Relaxed surfaces of Cd2AgAlS4 (Pmn21)

Miller indices refer to the conventional cell with roughly a = 8.1 Å, b = 6.9 Å, c = 6.6 Å. A slab's termination, or an adsorbate's site, needn't be the most stable one. Unless it was free, the lattice is the bulk crystal's, which may come from another functional.

A (110) slab (4 Ag, 4 Al, 8 Cd and 16 S atoms), relaxed in r2SCAN+rVV10:
32
Lattice="6.5987 0 0 0 10.6324 0 0 0 23.9332" pbc="T T F"
S 0.754 2.628 7.232
S 4.119 10.334 7.658
Ag 3.026 1.904 7.809
Cd 6.356 0.58 8.1
S 0.728 6.037 8.423
Al 0.082 3.939 8.894
S 4.385 3.87 8.871
Cd 3.102 5.974 9.008
S 1.127 9.751 9.639
Al 3.379 9.827 9.685
Cd 0.029 7.583 10.29
S 4.105 7.775 10.357
S 0.79 3.175 10.931
Cd 3.334 2.959 11.012
S 4.122 0.589 11.318
Ag 0.071 0.743 11.292
Ag 3.371 6.792 12.641
S 0.823 6.946 12.615
Cd 0.035 4.576 12.921
S 4.09 4.36 13.002
S 0.805 10.393 13.576
Cd 3.329 10.584 13.643
Al 0.08 8.341 14.249
S 4.426 8.416 14.294
Cd 6.401 1.561 14.926
Al 3.381 3.597 15.039
S 1.086 3.665 15.062
S 4.027 1.498 15.51
Cd 3.057 6.955 15.833
Ag 6.326 5.631 16.124
S 0.819 7.834 16.275
S 4.054 4.907 16.701

A (010) slab (4 Ag, 4 Al, 8 Cd and 16 S atoms), relaxed in r2SCAN+rVV10:
32
Lattice="6.5987 0 0 0 8.1157 0 0 0 25.7231" pbc="T T F"
S 3.974 1.866 7.023
S 3.974 6.25 7.023
Cd 6.233 2.021 7.846
Cd 6.233 6.095 7.846
S 1.075 0 8.061
Al 3.354 0 8.079
Ag 3.432 4.058 8.183
S 0.867 4.058 8.602
S 4.093 0 10.262
Ag 0.05 0 10.426
S 4.434 4.058 10.628
Al 0.088 4.058 10.728
Cd 3.346 2.006 11.599
Cd 3.346 6.11 11.599
S 0.805 2.15 11.687
S 0.805 5.965 11.687
S 4.104 1.907 14.036
S 4.104 6.208 14.036
Cd 0.046 2.052 14.124
Cd 0.046 6.064 14.124
Al 3.387 0 14.995
S 1.135 0 15.095
Ag 3.349 4.058 15.297
S 0.793 4.058 15.461
S 4.166 0 17.121
Ag 0.133 0 17.54
Al 0.055 4.058 17.644
S 4.375 4.058 17.663
Cd 2.934 2.037 17.877
Cd 2.934 6.079 17.877
S 0.675 2.192 18.7
S 0.675 5.924 18.7

A (120) slab (8 Ag, 8 Al, 16 Cd and 32 S atoms), relaxed in r2SCAN+rVV10:
64
Lattice="6.5987 0 0 0 17.625 0 0 0 28.0087" pbc="T T F"
S 4.108 0.582 7.127
S 0.727 3.511 7.525
Cd 6.346 1.283 7.786
Ag 2.968 2.603 7.875
S 4.031 14.81 8.618
S 1.134 17.011 8.746
Al 3.412 16.938 8.823
Cd 6.299 15.099 9.385
Al 0.072 4.24 9.514
S 4.374 4.208 9.464
S 0.729 6.377 9.762
S 4.018 10.842 10.244
Cd 3.113 6.158 10.285
Ag 3.445 13.301 10.567
S 4.13 0.233 10.815
Ag 0.095 0.352 10.896
S 0.888 13.533 10.949
Cd 6.252 11.377 11.002
Cd 3.336 2.596 11.143
S 0.787 2.835 11.174
Cd 0.008 7.332 11.98
S 4.086 7.585 12.049
S 1.082 9.618 12.049
Al 3.331 9.745 12.04
S 4.428 14.334 12.77
Al 0.081 14.4 12.882
Cd 3.344 16.605 12.854
S 0.8 16.532 12.957
S 4.086 3.482 13.44
Cd 0.03 3.628 13.455
Ag 3.33 5.901 13.872
S 0.783 5.99 13.988
S 4.082 10.576 14.02
Ag 0.031 10.664 14.136
Cd 3.329 12.937 14.553
S 0.786 13.084 14.569
S 4.099 0.033 15.051
Al 3.38 2.165 15.127
S 1.129 2.231 15.239
Cd 0.045 17.585 15.155
Al 0.032 6.82 15.968
S 4.381 6.947 15.96
S 0.786 8.981 15.96
Cd 3.307 9.233 16.028
S 4.086 13.73 16.835
Cd 0.036 13.97 16.866
Cd 2.953 5.188 17.006
S 4.187 3.032 17.06
Ag 3.395 16.213 17.112
S 0.831 16.333 17.194
Ag 0.146 3.265 17.442
Cd 6.413 10.407 17.724
S 0.718 5.723 17.765
S 4.028 10.189 18.247
Al 3.372 12.325 18.495
S 1.075 12.357 18.545
Cd 3 1.466 18.624
Al 0.112 17.252 19.186
S 4.433 17.179 19.263
S 0.732 1.755 19.391
Ag 6.267 13.962 20.133
Cd 3.047 15.282 20.223
S 4.026 13.055 20.484
S 0.809 15.983 20.881

A (230) slab (12 Ag, 12 Al, 24 Cd and 48 S atoms), relaxed in r2SCAN+rVV10 with the first 50 atoms held:
96
Lattice="6.5987 0 0 0 27.9556 0 0 0 28.2725" pbc="T T F"
S 4.043 7.717 11.127
Cd 6.572 7.562 11.211
Al 0.005 14.575 11.206
S 4.352 14.589 11.232
S 0.744 16.705 11.163
Cd 6.572 21.58 11.188
Ag 3.301 23.884 11.19
S 4.043 21.429 11.277
S 0.76 23.975 11.35
S 4.06 10.891 12.934
S 0.744 13.436 13.007
Ag 0.001 10.981 13.094
Cd 3.272 13.285 13.096
S 4.043 18.16 13.121
S 1.053 20.276 13.052
Al 3.304 20.291 13.079
Cd 3.272 27.303 13.073
Cd 6.572 4.068 13.182
Ag 3.301 6.373 13.184
Cd 6.572 18.006 13.205
Al 0.005 25.018 13.2
S 4.352 25.033 13.226
S 0.744 27.149 13.157
S 4.043 3.917 13.271
S 0.76 6.463 13.344
S 4.06 21.334 14.928
S 1.053 2.764 15.046
S 0.744 23.88 15.001
S 4.043 0.648 15.116
Al 3.304 2.779 15.073
Cd 3.272 9.791 15.067
Ag 0.001 21.425 15.088
Cd 3.272 23.729 15.09
Cd 6.572 0.494 15.199
Al 0.005 7.506 15.194
S 4.352 7.521 15.22
S 0.744 9.637 15.151
Cd 6.572 14.512 15.177
Ag 3.301 16.816 15.178
S 4.043 14.361 15.265
S 0.76 16.906 15.338
S 4.06 3.823 16.922
S 0.744 6.368 16.995
S 1.053 13.208 17.04
Ag 0.001 3.913 17.082
Cd 3.272 6.217 17.084
S 4.043 11.092 17.11
Al 3.304 13.223 17.067
S 0.744 20.081 17.145
Cd 3.272 20.235 17.062
S 4.027 0.281 7.167
S 0.664 3.247 7.266
Cd 6.253 1.077 7.738
Ag 2.9 2.376 7.717
S 1.049 27.297 8.949
S 3.917 25.052 9.02
Al 3.326 27.199 9.011
S 0.629 6.337 9.098
S 4.315 4.068 9.166
Al 0.008 4.176 9.17
S 4.027 10.803 9.158
S 0.664 13.668 9.29
Cd 3.002 6.094 9.584
Cd 6.301 11.471 9.746
Cd 6.201 25.444 9.675
Ag 2.955 12.935 9.764
S 4.059 0.362 10.9
Ag 0.026 0.513 11.014
S 0.738 3.009 11
Al 3.312 9.864 11.031
Cd 3.288 2.757 11.105
S 1.056 9.821 11.066
Cd 3.095 16.623 11.524
Cd 6.394 11.174 16.749
Al 0.013 17.933 17.241
S 4.355 17.976 17.207
Cd 6.588 25.04 17.168
S 4.038 24.788 17.273
Ag 3.325 27.285 17.258
S 0.759 27.435 17.373
Ag 6.254 14.862 18.509
Cd 3.002 16.326 18.527
Cd 2.902 2.353 18.598
Cd 6.301 21.703 18.688
S 3.963 14.129 18.983
S 0.728 16.994 19.115
Al 3.307 23.621 19.103
S 1.015 23.729 19.106
S 3.928 21.46 19.175
S 4.348 0.5 19.323
Al 0.027 0.598 19.261
S 0.618 2.745 19.252
Cd 2.954 26.72 20.535
Ag 6.2 25.421 20.556
S 3.963 24.55 21.007
S 0.728 27.516 21.105
